Relaxed crystal structures

Sn3Nb5O15 (Cm), relaxed in r2SCAN:
{"group": "Cm", "cell": {"a": 18.404, "b": 18.017, "c": 3.924, "beta": 89.39}, "sites": [["Sn", "4b", 0.265, 0.2757, 0.09], ["Sn", "2a", 0.233, 0, 0.0878], ["Sn", "2a", 0.8682, 0, 0.1809], ["Sn", "4b", 0.0462, 0.2998, 0.2015], ["Nb", "2a", 0.0091, 0, 0.6022], ["Nb", "2a", 0.5078, 0, 0.626], ["Nb", "4b", 0.125, 0.1733, 0.6062], ["Nb", "4b", 0.9022, 0.182, 0.58], ["Nb", "4b", 0.3361, 0.1106, 0.5818], ["Nb", "4b", 0.684, 0.1019, 0.5897], ["O", "4b", 0.1041, 0.1894, 0.0961], ["O", "4b", 0.8812, 0.18, 0.0784], ["O", "4b", 0.3138, 0.0971, 0.0844], ["O", "4b", 0.6949, 0.1166, 0.0837], ["O", "4b", 0.084, 0.4233, 0.5727], ["O", "4b", 0.9303, 0.4217, 0.5817], ["O", "4b", 0.0747, 0.0788, 0.5973], ["O", "4b", 0.9165, 0.0735, 0.5718], ["O", "4b", 0.1327, 0.2864, 0.5709], ["O", "4b", 0.858, 0.2874, 0.5778], ["O", "4b", 0.2169, 0.14, 0.5939], ["O", "4b", 0.7808, 0.1599, 0.5784], ["O", "2a", 0.2919, 0, 0.5856], ["O", "2a", 0.7145, 0, 0.5889], ["O", "4b", -0.0028, 0.2159, 0.5646], ["O", "2a", 0.9874, 0, 0.0925], ["O", "2a", 0.506, 0, 0.0871]]}

SnNb3O6 (P63), relaxed in r2SCAN:
{"group": "P6_3", "cell": {"a": 5.099, "c": 12.471}, "sites": [["Sn", "2b", "1/3", "2/3", 0.02], ["Nb", "6c", 0.3325, 0.006, 0.2607], ["O", "6c", 0.6567, -0.0098, 0.1591], ["O", "6c", 0.6634, 0.0003, 0.3591]]}

Sn3Ta5O15 (Cm), relaxed in r2SCAN:
{"group": "Cm", "cell": {"a": 18.18, "b": 17.998, "c": 3.928, "beta": 89.47}, "sites": [["Sn", "4b", 0.265, 0.2745, 0.1], ["Sn", "2a", 0.2297, 0, 0.0958], ["Sn", "2a", 0.8678, 0, 0.1866], ["Sn", "4b", 0.0444, 0.3039, 0.2212], ["Ta", "2a", 0.0085, 0, 0.6112], ["Ta", "2a", 0.5056, 0, 0.6174], ["Ta", "4b", 0.1226, 0.1748, 0.6132], ["Ta", "4b", 0.9024, 0.1826, 0.5891], ["Ta", "4b", 0.3327, 0.1109, 0.5907], ["Ta", "4b", 0.6851, 0.102, 0.5964], ["O", "4b", 0.1057, 0.1903, 0.1038], ["O", "4b", 0.8846, 0.1801, 0.0876], ["O", "4b", 0.3129, 0.0976, 0.0926], ["O", "4b", 0.6965, 0.1157, 0.0913], ["O", "4b", 0.0839, 0.4225, 0.5774], ["O", "4b", 0.9294, 0.4218, 0.5883], ["O", "4b", 0.0763, 0.0789, 0.6071], ["O", "4b", 0.9179, 0.0733, 0.5831], ["O", "4b", 0.1355, 0.2876, 0.5764], ["O", "4b", 0.8597, 0.287, 0.5869], ["O", "4b", 0.2178, 0.1415, 0.6004], ["O", "4b", 0.784, 0.1593, 0.586], ["O", "2a", 0.2903, 0, 0.5939], ["O", "2a", 0.7165, 0, 0.598], ["O", "4b", 1.0009, 0.2158, 0.5768], ["O", "2a", 0.9899, 0, 0.1036], ["O", "2a", 0.5068, 0, 0.0917]]}

Sn2Nb3O9 (I23), relaxed in r2SCAN:
{"group": "I23", "cell": {"a": 9.181}, "sites": [["Sn", "8c", 0.1438, 0.1438, 0.1438], ["Nb", "12e", 0.3289, 0.5, 0], ["O", "12d", 0.367, 0, 0], ["O", "24f", 0.3218, 0.2831, 0.0555]]}

Sn3Nb7O20 (C2/c), relaxed in r2SCAN:
{"group": "C2/c", "cell": {"a": 57.06, "b": 4.882, "c": 5.587, "beta": 94.68}, "sites": [["Sn", "4e", 0, 0.2278, 0.25], ["Sn", "8f", 0.1509, 0.7273, 0.3339], ["Nb", "8f", 0.0513, 0.2408, 0.7033], ["Nb", "8f", 0.0997, 0.2591, 0.3832], ["Nb", "8f", 0.2024, 0.7466, 0.7742], ["Nb", "4c", 0.25, 0.25, 0], ["O", "8f", 0.022, 0.0797, 0.6052], ["O", "8f", 0.0433, 0.4607, 0.951], ["O", "8f", 0.0663, 0.0607, 0.3889], ["O", "8f", 0.0848, 0.4394, 0.6982], ["O", "8f", 0.1077, 0.0392, 0.1362], ["O", "8f", 0.1291, 0.4199, 0.4824], ["O", "8f", 0.1731, 0.5789, 0.6931], ["O", "8f", 0.1952, 0.9603, 0.0374], ["O", "8f", 0.2186, 0.5565, 0.4755], ["O", "8f", 0.2375, 0.9317, 0.7827]]}

SnTa3O6 (P63), relaxed in r2SCAN:
{"group": "P6_3", "cell": {"a": 5.08, "c": 12.572}, "sites": [["Sn", "2b", "1/3", "2/3", 0.02], ["Ta", "6c", 0.3327, 0.0081, 0.2588], ["O", "6c", 0.6555, -0.011, 0.1573], ["O", "6c", 0.6616, -0.0024, 0.3565]]}

SnNb2O4 (Pmma), relaxed in r2SCAN:
{"group": "Pmma", "cell": {"a": 13.137, "b": 2.949, "c": 5.091}, "sites": [["Sn", "2a", 0, 0, 0], ["Nb", "2e", 0.25, 0, 0.4362], ["Nb", "2f", 0.25, 0.5, 0.9402], ["O", "4i", 0.1541, 0, 0.7743], ["O", "4j", 0.1543, 0.5, 0.2702]]}
